Relaxed structures: P4/nmm Ba2OTe(001) on P4/nmm PrSF(001)

5 cells of Ba2OTe(001) on 8 of PrSF(001), with [2-10] along [110]; the film is strained by −0.4% and −0.4% in the plane and +0.4% along its normal. The learned potential PET-MAD placed the film on the substrate, for up to three pairs of terminations. DFT then relaxed up to 6 Å on each side of the interface, with the rest of the substrate held and the rest of the film rigid, and the same atoms of each slab alone.

The interface (40 Ba, 48 F, 20 O, 48 Pr, 48 S and 20 Te atoms), relaxed in r2SCAN+rVV10:
224
Lattice="7.9439 7.9439 0 -7.9439 7.9439 0 0 0 53.76" pbc="T T F"
S -1.981 3.972 7.407
S 1.99 3.972 7.407
S -5.953 7.944 7.407
S -1.981 7.944 7.407
S 1.99 7.944 7.407
S 5.963 7.944 7.407
S -1.981 11.916 7.407
S 1.99 11.916 7.407
Pr 0.005 1.981 8.337
Pr -3.967 5.952 8.337
Pr 0.005 5.952 8.337
Pr 3.977 5.952 8.337
Pr -3.966 9.924 8.337
Pr 0.005 9.924 8.337
Pr 3.977 9.924 8.337
Pr 0.005 13.896 8.337
F -1.983 1.982 9.98
F -3.966 3.968 9.981
F 0.006 3.968 9.981
F -5.955 5.954 9.98
F -1.983 5.954 9.98
F 1.989 5.954 9.98
F -7.937 7.939 9.981
F -3.966 7.939 9.981
F 0.006 7.939 9.981
F 3.978 7.939 9.981
F -5.955 9.926 9.98
F -1.983 9.926 9.98
F 1.989 9.926 9.98
F -3.966 11.911 9.981
F 0.007 11.911 9.981
F -1.983 13.898 9.98
Pr -1.985 3.97 11.607
Pr 1.987 3.97 11.607
Pr -5.957 7.942 11.607
Pr -1.985 7.942 11.607
Pr 1.987 7.942 11.607
Pr 5.959 7.942 11.607
Pr -1.985 11.914 11.607
Pr 1.987 11.914 11.607
S 0 1.986 12.476
S -3.972 5.958 12.476
S 0 5.958 12.476
S 3.972 5.958 12.476
S -3.972 9.93 12.476
S 0 9.93 12.476
S 3.972 9.93 12.476
S 0 13.902 12.476
S -1.986 3.972 14.549
S 1.986 3.972 14.549
S -5.958 7.944 14.549
S -1.986 7.944 14.549
S 1.986 7.944 14.549
S 5.958 7.944 14.549
S -1.986 11.916 14.549
S 1.986 11.916 14.549
Pr 0 1.986 15.395
Pr -3.972 5.958 15.395
Pr 0 5.958 15.395
Pr 3.972 5.958 15.395
Pr -3.972 9.93 15.395
Pr 0 9.93 15.395
Pr 3.972 9.93 15.395
Pr 0 13.902 15.395
F 0 0 16.977
F -1.986 1.986 16.977
F 1.986 1.986 16.977
F -3.972 3.972 16.977
F 0 3.972 16.977
F 3.972 3.972 16.977
F -5.958 5.958 16.977
F -1.986 5.958 16.977
F 1.986 5.958 16.977
F 5.958 5.958 16.977
F -3.972 7.944 16.977
F 0 7.944 16.977
F 3.972 7.944 16.977
F -1.986 9.93 16.977
F 1.986 9.93 16.977
F 0 11.916 16.977
Pr -1.986 3.972 18.558
Pr 1.986 3.972 18.558
Pr -5.958 7.944 18.558
Pr -1.986 7.944 18.558
Pr 1.986 7.944 18.558
Pr 5.958 7.944 18.558
Pr -1.986 11.916 18.558
Pr 1.986 11.916 18.558
S 0 1.986 19.404
S -3.972 5.958 19.404
S 0 5.958 19.404
S 3.972 5.958 19.404
S -3.972 9.93 19.404
S 0 9.93 19.404
S 3.972 9.93 19.404
S 0 13.902 19.404
S -1.986 3.972 21.477
S 1.986 3.972 21.477
S -5.958 7.944 21.477
S -1.986 7.944 21.477
S 1.986 7.944 21.477
S 5.958 7.944 21.477
S -1.986 11.916 21.477
S 1.986 11.916 21.477
Pr -0.011 1.98 22.325
Pr -3.967 5.952 22.299
Pr 0.023 5.969 22.326
Pr -3.98 9.948 22.309
Pr 0.009 9.931 22.326
Pr 3.98 9.906 22.348
Pr -0.018 13.895 22.326
Pr 3.969 5.971 22.376
F -3.975 7.958 23.844
F -1.965 1.97 23.933
F 1.956 1.998 23.886
F 0.013 3.98 23.93
F 3.958 3.974 23.938
F -1.955 5.961 23.859
F 7.917 7.917 23.933
F 0.024 7.976 23.923
F -1.999 9.954 23.907
F -0.006 11.902 23.903
F 3.987 11.898 23.882
F 1.98 13.885 23.869
F 1.979 5.973 23.962
F 3.98 7.946 23.994
F 2.001 9.915 23.955
F -1.987 13.896 23.972
Pr -1.971 3.991 25.443
Pr -5.953 7.929 25.399
Pr -1.998 7.956 25.4
Pr 2.007 11.922 25.445
Pr 1.96 3.962 25.527
Pr -1.994 11.892 25.528
Pr 5.994 7.927 25.646
Pr 1.976 7.98 25.651
S -3.931 5.984 26.302
S -0.059 6.027 26.441
S -4.053 9.872 26.393
S 0.075 13.822 26.442
S 0.029 1.958 26.456
S 3.952 5.924 26.464
S -0.035 9.973 26.459
S 4.039 10 26.459
Ba -5.971 8.942 29.647
Ba 0.364 12.08 29.642
Ba 3.564 5.706 29.724
Ba -1.204 7.287 29.658
Ba 5.132 10.504 29.679
Te 6.673 7.375 29.889
Te 1.967 8.825 29.88
Te 0.41 4.128 30.049
Te -4.424 5.719 30.124
Te -2.751 10.524 30.059
O -5.985 8.903 32.044
O -1.207 7.314 32.056
O 5.13 10.495 32.091
O 0.381 12.083 32.055
O 3.568 5.728 32.151
Ba -0.42 1.761 32.968
Ba 2.757 3.343 32.997
Ba -2.009 4.936 32.987
Ba 1.173 6.518 32.987
Ba -3.598 8.111 32.967
Ba 4.35 8.111 32.993
Ba -0.422 9.7 32.963
Ba 2.758 11.298 32.986
Ba -2.001 12.867 32.996
Ba 1.176 14.465 32.965
O 0.376 4.139 33.88
O -4.391 5.728 33.88
O 6.731 7.317 33.88
O 1.964 8.906 33.88
O -2.802 10.495 33.88
Te 3.555 5.729 35.972
Te -1.211 7.317 35.972
Te -5.978 8.906 35.972
Te 5.144 10.495 35.972
Te 0.377 12.084 35.972
Ba 0.376 4.139 36.325
Ba -4.39 5.728 36.325
Ba 6.731 7.317 36.325
Ba 1.965 8.906 36.325
Ba -2.801 10.494 36.325
Ba 3.553 5.729 39.651
Ba -1.213 7.317 39.651
Ba -5.979 8.906 39.651
Ba 5.142 10.495 39.651
Ba 0.376 12.084 39.651
Te 0.376 4.14 40.003
Te -4.39 5.729 40.003
Te 6.731 7.317 40.003
Te 1.965 8.906 40.003
Te -2.801 10.495 40.003
O 3.553 5.729 42.094
O -1.214 7.317 42.094
O -5.98 8.906 42.094
O 5.141 10.495 42.094
O 0.375 12.084 42.094
Ba -0.425 1.755 42.979
Ba 2.756 3.342 42.974
Ba -2.01 4.931 42.974
Ba 1.163 6.521 42.979
Ba -3.603 8.11 42.979
Ba 4.345 8.108 42.974
Ba -0.422 9.697 42.974
Ba 2.752 11.288 42.979
Ba -2.014 12.876 42.979
Ba 1.167 14.464 42.974
O 0.383 4.142 43.884
O -4.384 5.731 43.884
O 6.738 7.32 43.884
O 1.971 8.909 43.884
O -2.795 10.498 43.884
Te 3.563 5.73 45.943
Te -1.203 7.319 45.943
Te -5.969 8.908 45.943
Te 5.152 10.496 45.943
Te 0.386 12.085 45.943
Ba 0.386 4.14 46.267
Ba -4.381 5.729 46.267
Ba 6.741 7.317 46.267
Ba 1.974 8.906 46.267
Ba -2.792 10.495 46.267

The strained slab of P4/nmm Ba2OTe(001) alone (40 Ba, 20 O and 20 Te atoms), relaxed in r2SCAN+rVV10:
80
Lattice="7.9439 7.9439 0 -7.9439 7.9439 0 0 0 30.24" pbc="T T F"
Ba 3.563 5.726 6.839
Ba -1.204 7.316 6.839
Ba -5.972 8.905 6.839
Ba 5.15 10.493 6.84
Ba 0.385 12.083 6.841
Te 0.383 4.139 7.162
Te -4.382 5.729 7.164
Te 6.741 7.315 7.168
Te 1.974 8.905 7.167
Te -2.793 10.493 7.164
O 3.56 5.729 9.223
O -1.205 7.318 9.224
O -5.971 8.908 9.225
O 5.151 10.496 9.224
O 0.383 12.085 9.225
Ba -0.415 1.759 10.131
Ba 2.761 3.351 10.133
Ba -2.004 4.938 10.131
Ba 1.175 6.527 10.13
Ba -3.594 8.115 10.13
Ba 4.349 8.112 10.131
Ba -0.416 9.701 10.13
Ba 2.765 11.293 10.132
Ba -2 12.879 10.133
Ba 1.173 14.47 10.128
O 0.377 4.143 11.015
O -4.389 5.732 11.015
O 6.732 7.32 11.015
O 1.966 8.909 11.015
O -2.8 10.498 11.015
Te 3.557 5.732 13.107
Te -1.21 7.321 13.107
Te -5.976 8.909 13.107
Te 5.145 10.498 13.107
Te 0.379 12.087 13.107
Ba 0.378 4.143 13.459
Ba -4.388 5.731 13.459
Ba 6.733 7.32 13.459
Ba 1.967 8.909 13.459
Ba -2.8 10.498 13.459
Ba 3.555 5.732 16.785
Ba -1.211 7.321 16.785
Ba -5.978 8.91 16.785
Ba 5.144 10.498 16.785
Ba 0.377 12.087 16.785
Te 0.378 4.143 17.138
Te -4.388 5.732 17.138
Te 6.733 7.321 17.138
Te 1.967 8.909 17.138
Te -2.8 10.498 17.138
O 3.554 5.732 19.229
O -1.212 7.321 19.229
O -5.978 8.909 19.229
O 5.143 10.498 19.229
O 0.377 12.087 19.229
Ba -0.424 1.758 20.113
Ba 2.758 3.345 20.108
Ba -2.009 4.934 20.108
Ba 1.165 6.525 20.113
Ba -3.601 8.113 20.113
Ba 4.346 8.112 20.108
Ba -0.42 9.7 20.108
Ba 2.754 11.291 20.113
Ba -2.013 12.88 20.113
Ba 1.169 14.467 20.108
O 0.384 4.146 21.018
O -4.382 5.735 21.018
O 6.739 7.323 21.018
O 1.973 8.912 21.018
O -2.793 10.501 21.018
Te 3.565 5.733 23.078
Te -1.201 7.322 23.078
Te -5.968 8.911 23.078
Te 5.154 10.5 23.078
Te 0.388 12.088 23.078
Ba 0.387 4.143 23.402
Ba -4.379 5.732 23.402
Ba 6.742 7.321 23.402
Ba 1.976 8.909 23.402
Ba -2.79 10.498 23.402
